Relaxed point defects in Al3Pt5 (Cmmm)

Each is one defect in a periodic cell, named by the atoms that it adds and removes. Nearby atoms may have rearranged, and its site needn't be the most stable one. Unless it was free, the lattice is the bulk crystal's, which may come from another functional.

One Pt vacancy (Al24Pt39), relaxed in r2SCAN:
63
Lattice="7.3842 0 7.9142 -7.3842 -7.9692 0 -14.7683 -15.9383 -15.8284" pbc="T T T"
Pt -16.916 -19.93 -13.855
Pt -13.164 -15.938 -13.852
Pt -16.608 -17.928 -11.878
Pt -12.928 -17.928 -11.865
Al -14.768 -15.938 -11.871
Al -11.076 -11.954 -11.871
Pt -11.076 -15.938 -11.826
Al -14.752 -21.649 -9.883
Al -14.784 -18.197 -9.883
Al -11.076 -17.671 -9.885
Pt -13.271 -15.938 -9.878
Al -11.076 -14.206 -9.885
Pt -9.531 -11.947 -9.888
Pt -12.929 -17.928 -7.914
Pt -11.076 -15.938 -7.914
Pt -9.223 -13.948 -7.914
Al -11.076 -11.953 -7.914
Pt -7.384 -11.954 -7.914
Pt -8.881 -15.938 -5.95
Pt -5.887 -7.969 -5.95
Pt -12.621 -19.93 -5.941
Al -11.076 -17.671 -5.943
Al -11.076 -14.206 -5.943
Al -7.368 -13.68 -5.945
Pt -9.531 -11.947 -5.941
Al -7.4 -10.228 -5.945
Pt -11.076 -15.938 -4.002
Pt -9.224 -13.949 -3.963
Pt -5.544 -13.949 -3.951
Pt -7.384 -11.954 -3.957
Pt -9.224 -9.958 -3.951
Pt -5.544 -9.958 -3.963
Al -7.384 -7.969 -3.957
Al -3.692 -3.985 -3.957
Pt -8.988 -15.938 -1.976
Al -7.4 -13.68 -1.969
Pt -5.237 -11.947 -1.974
Al -7.368 -10.228 -1.969
Pt -5.78 -7.969 -1.976
Pt -2.147 -3.991 -1.974
Al -3.692 -9.615 -1.935
Al -3.692 -6.323 -1.935
Pt -5.545 -13.948 0
Pt -5.394 -9.931 0
Pt -1.99 -9.931 0
Al -7.301 -7.969 0
Al -0.083 -7.969 0
Pt -5.394 -6.007 0
Pt -1.99 -6.007 0
Al -3.692 -3.985 0
Pt 0 -3.985 0
Pt -1.839 -1.99 0
Al -3.692 -9.615 1.935
Al -3.692 -6.323 1.935
Pt -5.237 -11.947 1.974
Pt -1.604 -7.969 1.976
Al -0.016 -5.711 1.969
Al 0.016 -2.259 1.969
Pt -1.84 -5.98 3.963
Pt 1.84 -5.98 3.951
Pt 0 -3.985 3.957
Pt 2.147 -3.991 5.941
Pt -1.497 -7.969 5.95
